Relaxed surfaces of CoPdScSn (P4/nmm)

Miller indices refer to the conventional cell with roughly a = 4.5 Å, c = 6.3 Å. A slab's termination, or an adsorbate's site, needn't be the most stable one. Unless it was free, the lattice is the bulk crystal's, which may come from another functional.

A (100) slab (6 Co, 6 Pd, 6 Sc and 6 Sn atoms, net moment 7.6 μB), relaxed in r2SCAN:
24
Lattice="4.5262 0 0 0 6.3753 0 0 0 26.2154" pbc="T T F"
Sc 3.395 1.519 7.431
Sn 3.395 4.868 7.381
Pd 1.132 3.218 7.571
Co 1.132 6.253 7.589
Co 3.395 0.013 9.696
Sn 1.132 1.469 9.698
Pd 3.395 3.158 9.675
Sc 1.132 4.821 9.745
Co 1.132 0.005 11.993
Sc 3.395 1.538 11.967
Pd 1.132 3.168 11.995
Sn 3.395 4.893 11.962
Pd 3.395 3.207 14.221
Sc 1.132 4.837 14.248
Co 3.395 6.37 14.222
Sn 1.132 1.482 14.253
Sc 3.395 1.555 16.47
Pd 1.132 3.217 16.54
Sn 3.395 4.906 16.517
Co 1.132 6.362 16.52
Co 3.395 0.122 18.626
Pd 3.395 3.157 18.645
Sn 1.132 1.508 18.834
Sc 1.132 4.856 18.784

A (112) slab (10 Co, 10 Pd, 10 Sc and 10 Sn atoms, net moment 11.6 μB), relaxed in r2SCAN:
40
Lattice="6.4009 0 0 0 9.0342 0 0 0 24.0909" pbc="T T F"
Sn 0 6.7 7.31
Sc 3.2 2.321 7.531
Sc 3.2 6.65 7.453
Sn 0 2.316 7.56
Co 1.45 4.53 7.723
Co 4.951 4.53 7.723
Pd 1.541 9.024 7.652
Pd 4.86 9.024 7.652
Sn 3.2 4.411 9.683
Sc 0 0.001 9.839
Sn 3.2 0.046 9.833
Co 1.625 2.227 9.765
Co 4.776 2.227 9.765
Sc 0 4.452 9.821
Pd 1.628 6.742 9.758
Pd 4.773 6.742 9.758
Sn 0 2.144 11.965
Sc 3.2 2.164 12.012
Pd 1.656 4.481 12.045
Pd 4.745 4.481 12.045
Co 1.615 8.998 12.045
Co 4.786 8.998 12.045
Sn 0 6.817 12.126
Sc 3.2 6.798 12.079
Pd 1.628 2.219 14.333
Pd 4.773 2.219 14.333
Sc 0 4.509 14.27
Co 1.625 6.734 14.326
Co 4.776 6.734 14.326
Sn 3.2 8.916 14.258
Sc 0 8.96 14.252
Sn 3.2 4.551 14.408
Co 1.45 4.432 16.368
Co 4.951 4.432 16.368
Pd 1.541 8.971 16.439
Pd 4.86 8.971 16.439
Sn 0 6.646 16.531
Sc 3.2 2.311 16.638
Sc 3.2 6.64 16.56
Sn 0 2.261 16.781

A (001) slab (4 Co, 4 Pd, 4 Sc and 4 Sn atoms, net moment 5.7 μB), relaxed in r2SCAN with the first 8 atoms held:
16
Lattice="4.5262 0 0 0 4.5262 0 0 0 26.0028" pbc="T T F"
Co 3.395 1.132 10.638
Co 1.132 3.395 10.638
Sn 1.132 1.132 12.121
Sc 3.395 3.395 12.178
Pd 3.395 1.132 13.825
Pd 1.132 3.395 13.825
Sc 1.132 1.132 15.473
Sn 3.395 3.395 15.53
Pd 3.395 1.132 7.635
Pd 1.132 3.395 7.635
Sc 1.132 1.132 9.085
Sn 3.395 3.395 9.114
Co 3.395 1.132 17.045
Co 1.132 3.395 17.045
Sn 1.132 1.132 18.528
Sc 3.395 3.395 18.549

A (113) slab (24 Co, 24 Pd, 24 Sc and 24 Sn atoms, net moment 29.5 μB), relaxed in r2SCAN:
96
Lattice="6.4009 0 0 0 23.0505 0 0 0 25.5222" pbc="T T F"
Pd 1.586 22.259 7.714
Pd 4.815 22.259 7.714
Sn 0 1.398 7.935
Sc 3.2 1.416 7.951
Sc 0 12.898 8.035
Sn 3.2 12.912 8.027
Co 1.463 3.521 8.541
Co 4.938 3.521 8.541
Sn 0 5.709 8.525
Co 1.704 15.034 8.542
Co 4.697 15.034 8.542
Sn 3.2 17.221 8.511
Sc 0 17.199 8.649
Sc 3.2 5.645 8.679
Pd 1.529 7.902 9.345
Pd 4.872 7.902 9.345
Pd 1.636 19.444 9.252
Pd 4.765 19.444 9.252
Sc 3.2 10.21 9.616
Sn 0 10.224 9.68
Sc 0 21.706 9.745
Sn 3.2 21.721 9.793
Co 1.628 0.862 10.125
Co 4.773 0.862 10.125
Co 1.571 12.372 10.108
Co 4.83 12.372 10.108
Sn 3.2 3.029 10.453
Sn 0 14.561 10.482
Sc 0 3.028 10.572
Sc 3.2 14.566 10.598
Pd 1.58 16.84 10.922
Pd 4.821 16.84 10.922
Pd 1.616 5.293 10.955
Pd 4.784 5.293 10.955
Sc 0 7.529 11.503
Sn 3.2 7.563 11.505
Sn 0 19.107 11.476
Sc 3.2 19.06 11.456
Co 1.605 9.724 11.824
Co 4.796 9.724 11.824
Co 1.608 21.245 11.92
Co 4.793 21.245 11.92
Sn 3.2 11.851 12.222
Sn 0 0.344 12.252
Sc 3.2 0.36 12.313
Sc 0 11.871 12.285
Pd 1.644 2.642 12.753
Pd 4.757 2.642 12.753
Pd 1.557 14.13 12.769
Pd 4.844 14.13 12.769
Sc 3.2 4.901 13.237
Sc 0 16.412 13.209
Sn 0 4.922 13.3
Sn 3.2 16.428 13.27
Co 1.592 18.578 13.602
Co 4.809 18.578 13.602
Co 1.595 7.048 13.698
Co 4.806 7.048 13.698
Sn 0 9.209 14.018
Sc 3.2 9.243 14.019
Sn 3.2 20.716 14.046
Sc 0 20.763 14.066
Pd 1.584 11.48 14.568
Pd 4.817 11.48 14.568
Pd 1.62 22.983 14.6
Pd 4.781 22.983 14.6
Sc 0 2.207 14.924
Sc 3.2 13.744 14.95
Sn 3.2 2.211 15.04
Sn 0 13.743 15.069
Co 1.629 4.4 15.414
Co 4.772 4.4 15.414
Co 1.572 15.91 15.398
Co 4.829 15.91 15.398
Sn 0 18.102 15.729
Sn 3.2 6.549 15.842
Sc 3.2 18.117 15.777
Sc 0 6.562 15.906
Pd 1.671 8.87 16.177
Pd 4.73 8.87 16.177
Pd 1.565 20.379 16.27
Pd 4.836 20.379 16.27
Sc 0 11.127 16.843
Sc 3.2 22.624 16.874
Co 1.497 1.738 16.98
Co 4.904 1.738 16.98
Sn 3.2 11.064 16.997
Co 1.737 13.251 16.981
Co 4.664 13.251 16.981
Sn 0 22.602 17.011
Sn 0 3.86 17.496
Sc 3.2 3.874 17.487
Sc 0 15.356 17.571
Sn 3.2 15.374 17.588
Pd 1.615 17.564 17.808
Pd 4.786 17.564 17.808
